Relaxed structures: P42/mnm MgF2(101) on P63/mmc MoSe2(0001)

3 cells of MgF2(101) on 8 of MoSe2(0001), with [10-1] along [1-100]; the film is strained by +4.3% and −3.8% in the plane and +0.1% along its normal. The learned potential PET-MAD placed the film on the substrate, for up to three pairs of terminations. DFT then relaxed up to 6 Å on each side of the interface, with the rest of the substrate held and the rest of the film rigid, and the same atoms of each slab alone.

The strained slab of P42/mnm MgF2(101) alone (96 F and 48 Mg atoms), relaxed in r2SCAN+rVV10:
144
Lattice="0 5.733 0 -13.2399 0 0 0 0 33.6" pbc="T T F"
F -9.071 0.469 7.149
F -4.658 0.469 7.149
F -0.244 0.469 7.149
F -9.429 3.335 7.149
F -5.016 3.335 7.149
F -0.602 3.335 7.149
Mg -10.213 1.788 7.941
Mg -5.799 1.788 7.941
Mg -1.386 1.788 7.941
Mg -12.7 4.655 7.941
Mg -8.287 4.655 7.941
Mg -3.874 4.655 7.941
F -11.262 0.138 8.649
F -6.848 0.138 8.649
F -2.435 0.138 8.649
F -11.652 3.003 8.648
F -7.239 3.003 8.648
F -2.826 3.003 8.648
F -9.433 1.644 9.723
F -5.02 1.644 9.723
F -0.606 1.644 9.723
F -9.066 4.511 9.723
F -4.652 4.511 9.723
F -0.239 4.511 9.723
Mg -10.377 0.047 10.458
Mg -5.964 0.047 10.458
Mg -1.55 0.047 10.458
Mg -12.536 2.914 10.458
Mg -8.122 2.914 10.458
Mg -3.709 2.914 10.458
F -11.646 1.317 11.249
F -7.232 1.317 11.249
F -2.819 1.317 11.249
F -11.268 4.184 11.25
F -6.855 4.184 11.25
F -2.441 4.184 11.25
F -9.054 2.838 12.221
F -4.641 2.838 12.221
F -0.227 2.838 12.221
F -9.444 5.703 12.221
F -5.031 5.703 12.221
F -0.618 5.703 12.221
Mg -12.56 1.239 13.01
Mg -8.146 1.239 13.01
Mg -3.733 1.239 13.01
Mg -10.352 4.106 13.012
Mg -5.939 4.106 13.012
Mg -1.526 4.106 13.012
F -11.265 2.491 13.79
F -6.852 2.491 13.79
F -2.439 2.491 13.79
F -11.646 5.36 13.789
F -7.233 5.36 13.789
F -2.82 5.36 13.789
F -9.059 1.114 14.759
F -4.646 1.114 14.759
F -0.233 1.114 14.759
F -9.439 3.979 14.762
F -5.026 3.979 14.762
F -0.613 3.979 14.762
Mg -10.352 2.366 15.54
Mg -5.939 2.366 15.54
Mg -1.526 2.366 15.54
Mg -12.56 5.233 15.538
Mg -8.146 5.233 15.538
Mg -3.733 5.233 15.538
F -11.265 0.752 16.319
F -6.852 0.752 16.319
F -2.439 0.752 16.319
F -11.646 3.621 16.317
F -7.233 3.621 16.317
F -2.82 3.621 16.317
F -9.439 2.24 17.29
F -5.026 2.24 17.29
F -0.613 2.24 17.29
F -9.059 5.107 17.287
F -4.646 5.107 17.287
F -0.233 5.107 17.287
Mg -10.352 0.627 18.069
Mg -5.939 0.627 18.069
Mg -1.526 0.627 18.069
Mg -12.56 3.494 18.066
Mg -8.146 3.494 18.066
Mg -3.733 3.494 18.066
F -11.646 1.881 18.845
F -7.233 1.881 18.845
F -2.82 1.881 18.845
F -11.265 4.746 18.847
F -6.852 4.746 18.847
F -2.439 4.746 18.847
F -9.439 0.5 19.818
F -5.026 0.5 19.818
F -0.613 0.5 19.818
F -9.059 3.368 19.816
F -4.646 3.368 19.816
F -0.233 3.368 19.816
Mg -12.56 1.754 20.594
Mg -8.146 1.754 20.594
Mg -3.733 1.754 20.594
Mg -10.352 4.621 20.597
Mg -5.939 4.621 20.597
Mg -1.526 4.621 20.597
F -11.646 0.142 21.374
F -7.233 0.142 21.374
F -2.82 0.142 21.374
F -11.265 3.006 21.375
F -6.852 3.006 21.375
F -2.439 3.006 21.375
F -9.061 1.662 22.351
F -4.648 1.662 22.351
F -0.234 1.662 22.351
F -9.442 4.528 22.354
F -5.029 4.528 22.354
F -0.615 4.528 22.354
Mg -12.583 0.065 23.136
Mg -8.17 0.065 23.136
Mg -3.756 0.065 23.136
Mg -10.331 2.93 23.138
Mg -5.918 2.93 23.138
Mg -1.504 2.93 23.138
F -11.277 1.336 23.874
F -6.864 1.336 23.874
F -2.45 1.336 23.874
F -11.636 4.204 23.875
F -7.223 4.204 23.875
F -2.81 4.204 23.875
F -9.443 2.838 24.949
F -5.03 2.838 24.949
F -0.617 2.838 24.949
F -9.058 5.704 24.947
F -4.645 5.704 24.947
F -0.231 5.704 24.947
Mg -10.494 1.195 25.654
Mg -6.081 1.195 25.654
Mg -1.667 1.195 25.654
Mg -12.419 4.061 25.654
Mg -8.006 4.061 25.654
Mg -3.593 4.061 25.654
F -11.635 2.515 26.457
F -7.222 2.515 26.457
F -2.809 2.515 26.457
F -11.281 5.384 26.456
F -6.868 5.384 26.456
F -2.455 5.384 26.456
